Relaxed structures: Pmmn Cu3Al(001) on P63/mmc Ru(10-11)

2 cells of Cu3Al(001) on 3 of Ru(10-11), with [1-10] along [1-10-1]; the film is strained by −3.0% and −4.5% in the plane and +3.4% along its normal. The learned potential PET-MAD placed the film on the substrate, for up to three pairs of terminations. DFT then relaxed up to 6 Å on each side of the interface, with the rest of the substrate held and the rest of the film rigid, and the same atoms of each slab alone.

The interface (12 Al, 36 Cu and 36 Ru atoms), relaxed in r2SCAN+rVV10:
84
Lattice="-4.0487 -4.8653 0 4.0487 -4.8653 0 0 0 38.4" pbc="T T F"
Ru -2.7 -5.038 6.998
Ru -0.001 -5.038 6.998
Ru 2.698 -5.038 6.998
Ru -1.35 -7.259 7.283
Ru 1.35 -7.259 7.283
Ru 0 -2.393 7.283
Ru -0.002 -8.813 8.954
Ru -1.352 -3.947 8.954
Ru 1.348 -3.947 8.954
Ru -2.7 -6.187 9.259
Ru 0 -6.187 9.259
Ru 2.699 -6.187 9.259
Ru -1.35 -7.674 11.008
Ru 1.349 -7.674 11.008
Ru -0.001 -2.808 11.008
Ru -1.35 -5.054 11.345
Ru 1.349 -5.054 11.345
Ru -0.001 -0.188 11.345
Ru 0 -6.547 13.021
Ru -1.353 -1.685 13.064
Ru 1.352 -1.685 13.064
Ru -2.703 -3.925 13.372
Ru 0 -3.937 13.372
Ru 2.702 -3.925 13.372
Ru -1.354 -5.376 15.083
Ru 1.353 -5.376 15.084
Ru 0 -0.545 15.078
Ru 0 -7.685 15.39
Ru -1.327 -2.796 15.501
Ru 1.327 -2.796 15.5
Ru -2.721 -4.336 17.099
Ru 2.721 -4.336 17.099
Ru -1.258 -6.552 17.319
Ru 1.259 -6.552 17.32
Ru 0 -4.276 17.277
Ru 0 -1.634 17.568
Al -1.767 -3.047 19.096
Al 1.77 -3.047 19.096
Cu -2.064 -5.443 19.348
Cu 2.067 -5.444 19.347
Cu 0.002 -9.057 19.684
Cu 0.002 -6.708 19.84
Cu 0.002 -4.326 20.126
Cu 0.002 -1.774 20.205
Cu -1.97 -6.642 21.497
Cu 1.974 -6.642 21.497
Cu -2.067 -4.198 21.47
Cu 2.071 -4.198 21.469
Cu 0.002 -7.869 22.282
Al 0.002 -5.436 22.372
Cu 0.002 -3.005 22.354
Al 0.002 -0.558 22.365
Cu -2.024 -5.397 23.829
Cu 2.028 -5.397 23.829
Al -2.034 -2.968 23.778
Al 2.039 -2.968 23.778
Cu 0.002 -9.05 24.678
Cu 0.003 -6.621 24.679
Cu 0.002 -4.185 24.678
Cu 0.003 -1.755 24.679
Cu -2.022 -6.617 26.106
Cu 2.026 -6.617 26.106
Cu -2.022 -4.188 26.107
Cu 2.027 -4.188 26.107
Cu 0.002 -7.837 26.934
Al 0.002 -5.404 26.938
Cu 0.002 -2.972 26.934
Al 0.002 -0.539 26.938
Cu -2.022 -5.402 28.405
Cu 2.026 -5.402 28.405
Al -2.024 -2.967 28.376
Al 2.024 -2.967 28.376
Cu 0.002 -9.05 29.209
Cu 0.003 -6.619 29.21
Cu 0.002 -4.185 29.209
Cu 0.003 -1.754 29.21
Cu -2.022 -6.626 30.701
Cu 2.027 -6.626 30.701
Cu -2.021 -4.181 30.7
Cu 2.027 -4.181 30.7
Cu 0.004 -7.835 31.442
Cu 0.004 -2.97 31.442
Al 0.002 -5.403 31.486
Al 0.002 -0.538 31.486

The strained slab of Pmmn Cu3Al(001) alone (12 Al and 36 Cu atoms), relaxed in r2SCAN+rVV10:
48
Lattice="-4.0487 -4.8653 0 4.0487 -4.8653 0 0 0 25.6" pbc="T T F"
Cu -2.02 -5.407 6.705
Cu 2.029 -5.407 6.705
Al -2.02 -2.974 6.653
Al 2.029 -2.974 6.653
Cu 0.004 -9.058 7.421
Cu 0.004 -6.622 7.421
Cu 0.004 -4.193 7.421
Cu 0.004 -1.757 7.421
Cu -2.02 -6.618 8.927
Cu 2.029 -6.618 8.927
Cu -2.02 -4.194 8.927
Cu 2.029 -4.194 8.927
Cu 0.005 -7.839 9.718
Cu 0.005 -2.974 9.718
Al 0.005 -5.407 9.78
Al 0.005 -0.542 9.78
Cu -2.019 -5.404 11.237
Cu 2.029 -5.404 11.237
Al -2.019 -2.971 11.208
Al 2.029 -2.971 11.208
Cu 0.004 -9.052 12.088
Cu 0.005 -6.622 12.089
Cu 0.004 -4.186 12.088
Cu 0.005 -1.757 12.089
Cu -2.02 -6.619 13.516
Cu 2.029 -6.619 13.516
Cu -2.019 -4.19 13.516
Cu 2.03 -4.19 13.516
Cu 0.005 -7.839 14.344
Al 0.004 -5.406 14.348
Cu 0.005 -2.974 14.344
Al 0.004 -0.54 14.348
Cu -2.02 -5.403 15.814
Cu 2.029 -5.403 15.814
Al -2.022 -2.969 15.785
Al 2.027 -2.969 15.785
Cu 0.005 -9.052 16.619
Cu 0.005 -6.621 16.62
Cu 0.005 -4.187 16.619
Cu 0.005 -1.756 16.62
Cu -2.019 -6.628 18.11
Cu 2.03 -6.628 18.11
Cu -2.018 -4.183 18.11
Cu 2.03 -4.183 18.11
Cu 0.006 -7.837 18.851
Al 0.004 -5.405 18.895
Cu 0.006 -2.972 18.851
Al 0.004 -0.539 18.895

The interface (12 Al, 36 Cu and 36 Ru atoms), relaxed in r2SCAN+rVV10:
84
Lattice="-4.0487 -4.8653 0 4.0487 -4.8653 0 0 0 38.4" pbc="T T F"
Ru -2.7 -5.038 7.009
Ru -0.001 -5.038 7.009
Ru 2.698 -5.038 7.009
Ru -1.35 -7.259 7.293
Ru 1.35 -7.259 7.293
Ru 0 -2.393 7.293
Ru -0.002 -8.813 8.965
Ru -1.352 -3.947 8.965
Ru 1.348 -3.947 8.965
Ru -2.7 -6.187 9.269
Ru 0 -6.187 9.269
Ru 2.699 -6.187 9.269
Ru -1.35 -7.674 11.018
Ru 1.349 -7.674 11.018
Ru -0.001 -2.808 11.018
Ru -1.35 -5.054 11.355
Ru 1.349 -5.054 11.355
Ru -0.001 -0.188 11.355
Ru -0.001 -6.543 13.036
Ru -1.35 -1.686 13.067
Ru 1.349 -1.686 13.067
Ru -2.704 -3.928 13.382
Ru 0 -3.938 13.385
Ru 2.703 -3.927 13.382
Ru -1.343 -5.389 15.088
Ru 1.343 -5.389 15.088
Ru -0.001 -0.549 15.125
Ru 0 -7.682 15.392
Ru -1.326 -2.781 15.499
Ru 1.325 -2.781 15.499
Ru -2.703 -4.317 17.08
Ru 2.702 -4.317 17.081
Ru -1.252 -6.556 17.333
Ru 1.252 -6.556 17.333
Ru 0 -4.251 17.306
Ru 0 -1.645 17.6
Cu -1.805 -2.97 19.204
Cu 1.805 -2.97 19.204
Al 0 -8.976 19.268
Cu -2.007 -5.395 19.354
Cu 2.007 -5.395 19.354
Cu 0 -6.71 20.009
Al 0 -4.216 20.144
Cu 0 -1.605 20.232
Cu -2.133 -4.162 21.495
Cu 2.134 -4.162 21.495
Al -1.994 -6.605 21.563
Al 1.995 -6.605 21.563
Cu 0 -7.805 22.425
Cu 0 -5.374 22.412
Cu 0.001 -2.964 22.407
Cu 0.001 -0.524 22.473
Cu -2.016 -5.369 23.847
Cu 2.017 -5.369 23.847
Cu -2.024 -2.953 23.834
Cu 2.025 -2.953 23.834
Al 0 -9.027 24.741
Cu 0.001 -6.595 24.712
Al 0 -4.162 24.741
Cu 0.001 -1.73 24.712
Al -2.024 -6.594 26.157
Al 2.024 -6.594 26.157
Cu -2.024 -4.162 26.185
Cu 2.025 -4.162 26.185
Cu 0 -7.808 26.999
Cu 0.001 -5.382 27
Cu 0 -2.942 26.999
Cu 0.001 -0.517 27
Cu -2.025 -5.382 28.451
Cu 2.024 -5.382 28.451
Cu -2.025 -2.941 28.451
Cu 2.024 -2.941 28.451
Cu -0.001 -6.596 29.236
Cu -0.001 -1.731 29.236
Al -0.002 -9.027 29.258
Al -0.002 -4.162 29.258
Al -2.029 -6.595 30.835
Al 2.02 -6.595 30.835
Cu -2.028 -4.163 30.769
Cu 2.021 -4.163 30.769
Cu -0.005 -7.82 31.492
Cu -0.005 -5.372 31.493
Cu -0.005 -2.955 31.492
Cu -0.005 -0.506 31.493

The strained slab of Pmmn Cu3Al(001) alone (12 Al and 36 Cu atoms), relaxed in r2SCAN+rVV10:
48
Lattice="-4.0487 -4.8653 0 4.0487 -4.8653 0 0 0 25.6" pbc="T T F"
Cu -2.023 -5.378 6.68
Cu 2.025 -5.378 6.68
Cu -2.023 -2.92 6.681
Cu 2.025 -2.92 6.681
Al 0.001 -9.015 7.344
Al 0.001 -4.149 7.344
Cu 0.001 -6.582 7.406
Cu 0.001 -1.717 7.406
Al -2.023 -6.58 8.901
Al 2.026 -6.58 8.901
Cu -2.023 -4.147 8.949
Cu 2.026 -4.147 8.949
Cu 0.001 -7.797 9.761
Cu 0.001 -5.364 9.761
Cu 0.001 -2.932 9.761
Cu 0.001 -0.498 9.761
Cu -2.023 -5.36 11.206
Cu 2.026 -5.36 11.206
Cu -2.023 -2.933 11.206
Cu 2.026 -2.933 11.206
Al 0.002 -9.011 12.092
Cu 0.002 -6.579 12.064
Al 0.002 -4.146 12.092
Cu 0.002 -1.714 12.064
Al -2.023 -6.578 13.509
Al 2.026 -6.578 13.509
Cu -2.022 -4.146 13.537
Cu 2.026 -4.146 13.537
Cu 0.002 -7.792 14.351
Cu 0.002 -5.366 14.351
Cu 0.002 -2.927 14.351
Cu 0.002 -0.501 14.351
Cu -2.023 -5.367 15.803
Cu 2.025 -5.366 15.803
Cu -2.023 -2.926 15.803
Cu 2.025 -2.926 15.803
Al -0.001 -9.012 16.609
Cu 0 -6.58 16.588
Al -0.001 -4.146 16.609
Cu 0 -1.715 16.588
Cu -2.026 -4.147 18.121
Cu 2.022 -4.147 18.121
Al -2.028 -6.579 18.187
Al 2.021 -6.579 18.187
Cu -0.003 -7.804 18.844
Cu -0.003 -5.356 18.845
Cu -0.003 -2.939 18.844
Cu -0.003 -0.491 18.845
